Relaxed surfaces of PdCd15Zn8Mg8O32 (C2/m)

Miller indices refer to the conventional cell with roughly a = 12.6 Å, b = 12.6 Å, c = 9.0 Å, beta = 90.0°. A slab's termination, or an adsorbate's site, needn't be the most stable one. Unless it was free, the lattice is the bulk crystal's, which may come from another functional.

A (001) slab (30 Cd, 16 Mg, 64 O, 2 Pd and 16 Zn atoms), relaxed in r2SCAN with the first 64 atoms held:
128
Lattice="8.9158 0 0 -0.0647 8.9155 0 0 0 30.5708" pbc="T T F"
Zn 6.729 2.171 11.848
O 4.591 2.268 11.754
O 6.617 4.308 11.754
O 0.136 6.584 11.793
O 2.268 8.731 11.793
Cd 2.268 2.143 11.871
Cd 0.038 4.388 11.871
Zn 4.496 4.388 11.871
Zn 2.263 6.604 11.895
Cd 6.725 6.632 11.871
Zn 0.006 8.845 11.871
Cd 4.464 8.845 11.871
O 6.724 0.044 11.95
O 8.856 2.191 11.95
O 2.376 4.467 11.989
O 4.402 6.507 11.989
O 8.897 0.018 13.784
Mg 0.055 2.111 14.114
Cd 4.516 2.14 14.115
O 6.837 2.063 14.084
Cd 6.744 4.384 14.115
O 4.414 4.469 14.125
O 2.358 6.511 14.126
Mg 6.741 8.845 14.114
O 2.196 2.234 14.189
Mg 2.272 4.371 14.153
Mg 4.496 6.612 14.153
Cd 0.035 6.657 14.168
O 6.634 6.703 14.189
Cd 2.195 8.832 14.168
O 0.137 4.293 14.312
O 4.559 8.747 14.312
O 0.165 1.996 16.258
O 2.169 4.252 16.328
O 4.615 6.716 16.328
O 6.856 8.736 16.258
Zn 2.293 2.121 16.406
Cd 6.76 2.14 16.384
Zn 0.062 4.364 16.406
Cd 4.52 4.364 16.406
Cd 2.279 6.588 16.428
Zn 6.746 6.607 16.406
Pd 0.03 8.822 16.406
Zn 4.487 8.822 16.406
O 4.425 2.013 16.483
O 6.871 4.476 16.483
O -0.042 6.732 16.553
O 2.119 8.908 16.553
O -0.013 4.436 18.499
O 4.415 8.897 18.499
O 2.406 2.025 18.623
Cd 0.088 2.072 18.643
O 6.843 6.495 18.623
Cd 6.78 8.812 18.643
Mg 4.543 2.116 18.658
O 6.682 2.218 18.686
Cd 2.296 4.344 18.696
O 4.625 4.259 18.687
Mg 6.768 4.357 18.658
Mg 0.068 6.618 18.698
Cd 4.524 6.588 18.696
O 2.202 6.665 18.728
Mg 2.234 8.799 18.698
O 0.142 8.71 19.027
Cd 6.768 2.132 7.215
Pd 0.05 8.801 7.205
O 0.161 1.959 7.263
O 2.066 4.295 7.277
Cd 4.499 4.384 7.256
Cd 2.228 6.64 7.256
O 4.571 6.818 7.277
O 6.894 8.741 7.263
O 4.411 2.036 7.374
O 6.847 4.49 7.374
O 2.236 0.003 7.478
Zn 2.222 2.133 7.46
Zn -0.007 4.569 7.482
Zn 6.734 6.678 7.46
O 8.864 6.68 7.478
Zn 4.282 8.89 7.482
O 4.43 0.039 9.505
O 8.844 4.485 9.505
Cd 0.027 2.108 9.568
O 2.381 2.067 9.557
Mg 4.524 2.173 9.585
O 6.631 2.268 9.596
O 4.583 4.301 9.558
Cd 2.263 4.401 9.622
Mg 6.711 4.376 9.585
O 6.801 6.519 9.557
Cd 4.467 6.621 9.622
Mg 0.043 6.681 9.64
O 2.161 6.705 9.644
Mg 2.17 8.824 9.64
Cd 6.743 8.873 9.568
O 0.1 8.752 9.948
O 4.645 2.208 20.819
O 6.677 4.254 20.819
Cd 2.332 2.09 20.938
Zn 6.765 2.135 20.931
Cd 0.071 4.339 20.922
Zn 4.564 4.321 20.941
O 0.175 6.579 20.879
Cd 6.778 6.569 20.938
O 2.274 8.693 20.879
Cd 4.513 8.813 20.922
O -0.008 2.081 21.012
O 2.417 4.426 21.01
O 4.443 6.467 21.01
Zn 2.285 6.582 20.961
Zn 0.066 8.786 21
O 6.77 8.908 21.012
Mg 0.075 2.11 23.064
Mg 2.336 4.357 23.069
Mg 4.511 6.548 23.069
Mg 6.741 8.825 23.064
O -0.029 8.88 23.097
O 6.87 2.031 23.163
Cd 4.57 2.117 23.247
O 2.234 2.2 23.241
Cd 6.768 4.331 23.247
O 4.467 4.416 23.153
O 2.388 6.48 23.172
O 6.667 6.665 23.241
O 0.182 4.241 23.264
Cd 0.084 6.56 23.258
O 4.611 8.703 23.264
Cd 2.292 8.784 23.258

A (001) slab (30 Cd, 16 Mg, 64 O, 2 Pd and 16 Zn atoms), relaxed in r2SCAN with the first 64 atoms held:
128
Lattice="8.9158 0 0 -0.0647 8.9155 0 0 0 30.7216" pbc="T T F"
O 0.118 2.043 11.694
O 6.809 8.782 11.694
Zn 2.246 2.168 11.842
Cd 6.713 2.187 11.82
O 2.122 4.299 11.764
Zn 0.015 4.411 11.842
Cd 4.473 4.411 11.842
Zn 6.699 6.654 11.842
O 4.567 6.762 11.764
Pd -0.018 8.869 11.842
Zn 4.44 8.869 11.842
O 4.378 2.059 11.919
O 6.823 4.523 11.919
Cd 2.232 6.635 11.863
O 2.137 0.04 11.989
O 8.827 6.779 11.989
O 4.433 0.028 13.935
O 8.855 4.482 13.935
Cd 0.041 2.118 14.079
O 2.359 2.072 14.058
Mg 4.496 2.163 14.094
O 6.635 2.265 14.122
O 4.578 4.306 14.122
Cd 2.249 4.391 14.132
Mg 6.721 4.404 14.094
O 6.796 6.542 14.058
Cd 4.477 6.635 14.132
Mg 0.021 6.665 14.134
Mg 2.187 8.846 14.134
Cd 6.733 8.859 14.079
O 2.155 6.712 14.163
O 0.095 8.757 14.463
O 4.591 2.268 16.258
O 6.617 4.308 16.258
O 0.136 6.584 16.297
O 2.268 8.731 16.297
Cd 2.268 2.143 16.376
Zn 6.729 2.171 16.352
Cd 0.038 4.388 16.376
Zn 4.496 4.388 16.376
Zn 2.263 6.604 16.4
Cd 6.725 6.632 16.376
Zn 0.006 8.845 16.376
Cd 4.464 8.845 16.376
O 6.724 0.044 16.454
O 8.856 2.191 16.454
O 2.376 4.467 16.493
O 4.402 6.507 16.493
O 8.897 0.018 18.289
Mg 0.055 2.111 18.618
Cd 4.516 2.14 18.62
O 6.837 2.063 18.588
Cd 6.744 4.384 18.62
O 4.414 4.469 18.629
O 2.358 6.511 18.63
Mg 6.741 8.845 18.618
O 2.196 2.234 18.693
Mg 2.272 4.371 18.657
Mg 4.496 6.612 18.657
Cd 0.035 6.657 18.672
O 6.634 6.703 18.693
Cd 2.195 8.832 18.672
O 0.137 4.293 18.817
O 4.559 8.747 18.817
Cd 2.234 2.21 7.227
Cd 0.004 4.435 7.214
O 0.086 6.709 7.232
Cd 6.658 6.666 7.227
O 2.142 8.781 7.232
Cd 4.416 8.88 7.214
O 6.734 0.059 7.338
O 8.841 2.181 7.338
O 4.553 2.313 7.274
O 6.572 4.346 7.274
Zn -0.039 8.89 7.328
Zn 6.713 2.187 7.422
O 2.31 4.51 7.446
O 4.358 6.573 7.446
Zn 4.433 4.45 7.473
Zn 2.242 6.626 7.461
O 8.846 0.07 9.273
O 6.809 2.092 9.521
Mg 0.031 2.155 9.541
Mg 6.696 8.869 9.541
Cd 4.457 2.169 9.568
O 2.146 2.28 9.615
Mg 2.203 4.398 9.594
Cd 6.715 4.443 9.568
O 4.356 4.527 9.581
O 2.311 6.557 9.572
Cd -0.027 6.696 9.589
Mg 4.469 6.68 9.594
O 6.587 6.753 9.615
Cd 2.155 8.894 9.589
O 0.094 4.333 9.728
O 4.519 8.79 9.728
O 0.155 2.042 20.781
O 2.169 4.259 20.829
O 4.608 6.715 20.829
O 6.81 8.745 20.781
Zn 2.277 2.13 20.922
Cd 6.766 2.134 20.892
Zn 0.082 4.285 20.915
Cd 4.505 4.379 20.902
Cd 2.277 6.591 20.929
Zn 6.737 6.623 20.922
Zn 4.567 8.803 20.915
Pd -0.013 8.864 20.941
O 2.127 0.008 21.039
O 4.416 2.003 20.956
O 6.881 4.485 20.956
O 8.858 6.789 21.039
Mg 4.516 2.094 23.01
O -0.009 4.431 23.018
Mg 6.79 4.384 23.01
O 4.421 8.893 23.018
O 2.398 2.051 23.127
O 6.817 6.502 23.127
Mg 0.036 6.658 23.105
Mg 2.194 8.832 23.105
O 6.67 2.23 23.174
Cd 2.278 4.338 23.22
O 4.627 4.258 23.168
Cd 4.529 6.606 23.22
O 2.2 6.667 23.212
Cd 0.093 2.04 23.253
Cd 6.811 8.808 23.253
O 0.151 8.701 23.691

A (110) slab (30 Cd, 16 Mg, 64 O, 2 Pd and 16 Zn atoms), relaxed in r2SCAN with the first 64 atoms held:
128
Lattice="8.9158 0 0 -0.0472 9.0686 0 0 0 30.2027" pbc="T T F"
O 0.006 0.204 11.617
O 4.219 9.048 11.634
Zn 2.134 0.057 11.742
Cd 4.357 2.348 11.749
Mg 8.812 2.349 11.72
O 6.678 2.379 11.672
Cd 2.109 4.592 11.74
O 2.2 6.909 11.658
Mg 4.337 6.873 11.749
Cd 8.798 6.888 11.704
Cd 6.601 0.079 11.761
O 2.037 2.275 11.843
O 8.697 4.513 11.789
Zn 6.57 4.616 11.768
O 4.432 4.71 11.865
O 6.476 6.847 11.85
O 2.01 0.146 13.873
O 8.894 2.162 13.903
O 6.458 4.72 13.905
O 4.419 6.856 13.892
Cd 4.361 0.069 13.985
Zn 8.819 0.069 13.985
Mg 2.113 2.322 13.98
Cd 6.585 2.359 13.993
Zn 4.337 4.603 13.985
Cd 8.795 4.603 13.985
Cd 2.09 6.847 13.977
Mg 6.562 6.885 13.99
O 4.255 2.35 14.078
O 2.217 4.486 14.065
O 8.696 7.045 14.067
O 6.664 9.061 14.097
O 2.199 2.36 16.12
O 4.243 4.497 16.105
O 6.637 6.932 16.127
Cd 2.12 0.059 16.209
Zn 6.587 0.081 16.228
Mg 4.337 2.333 16.221
Zn 2.104 4.591 16.202
Cd 6.566 4.615 16.23
O -0.023 4.693 16.181
Cd 4.318 6.859 16.221
O 4.456 0.159 16.336
O 6.474 2.298 16.313
Cd 8.792 2.319 16.266
O 1.996 6.828 16.298
Mg 8.778 6.857 16.25
O 8.668 9.003 16.354
O 2.109 4.704 18.329
O 8.852 6.539 18.344
Zn 4.328 0.092 18.443
Pd 8.786 0.092 18.443
O 6.697 0.239 18.356
O 4.4 2.185 18.357
Cd 2.036 2.33 18.441
Cd 4.305 4.626 18.443
Zn 8.763 4.626 18.443
Mg 2.028 6.869 18.432
Cd 6.574 6.923 18.444
Mg 6.582 2.384 18.454
O 8.674 2.714 18.541
O 4.209 7.068 18.528
O 1.913 9.014 18.53
O 6.5 4.548 18.557
O 2.271 2.11 7.23
O 4.135 4.437 7.191
Cd 6.644 4.511 7.192
O 0.155 4.621 7.155
O 6.704 6.693 7.23
Cd 4.407 6.823 7.236
Cd 2.123 9.025 7.221
Cd 8.895 2.335 7.291
O 4.629 0.077 7.398
Mg 4.367 2.264 7.42
O 6.537 2.319 7.378
Zn 2.134 4.686 7.365
Mg 8.823 6.74 7.438
O 2.058 6.858 7.369
O 8.599 8.958 7.428
Zn 6.624 0.187 7.454
O 2.163 4.672 9.448
O 0.006 6.475 9.443
Zn 4.349 0.024 9.52
Pd 8.837 0.046 9.519
O 6.77 0.217 9.492
O 4.472 2.122 9.457
Cd 2.087 2.269 9.522
Cd 4.377 4.595 9.502
Zn 8.814 4.565 9.535
Mg 2.108 6.848 9.533
Cd 6.617 6.856 9.519
Mg 6.657 2.376 9.555
O 8.739 2.658 9.609
O 6.571 4.494 9.625
O 4.269 7.016 9.597
O 1.98 8.96 9.604
O 4.202 0.015 20.549
O 8.857 0.263 20.54
O 6.614 2.44 20.605
Mg 8.736 2.439 20.631
Mg 4.262 6.945 20.64
Cd 8.743 6.91 20.627
O 2.142 6.96 20.589
Zn 2.077 0.072 20.662
Cd 6.525 0.131 20.676
O 1.976 2.319 20.739
Cd 4.306 2.379 20.669
Zn 6.526 4.629 20.688
O 8.633 4.556 20.724
Cd 2.031 4.651 20.676
O 4.376 4.77 20.745
O 6.404 6.864 20.745
O 1.842 0.158 22.793
Zn 8.78 0.228 22.785
Mg 2.08 2.345 22.777
O 8.845 2.367 22.827
Zn 4.299 4.79 22.797
Mg 6.539 6.884 22.782
O 4.363 6.957 22.823
O 6.821 0 22.948
O 6.303 4.717 22.895
Cd 4.288 0.047 22.977
O 4.198 2.195 22.974
Cd 6.5 2.392 22.968
O 2.315 4.522 22.99
Cd 8.726 4.594 23.016
O 8.642 6.803 22.957
Cd 2.007 6.898 22.953
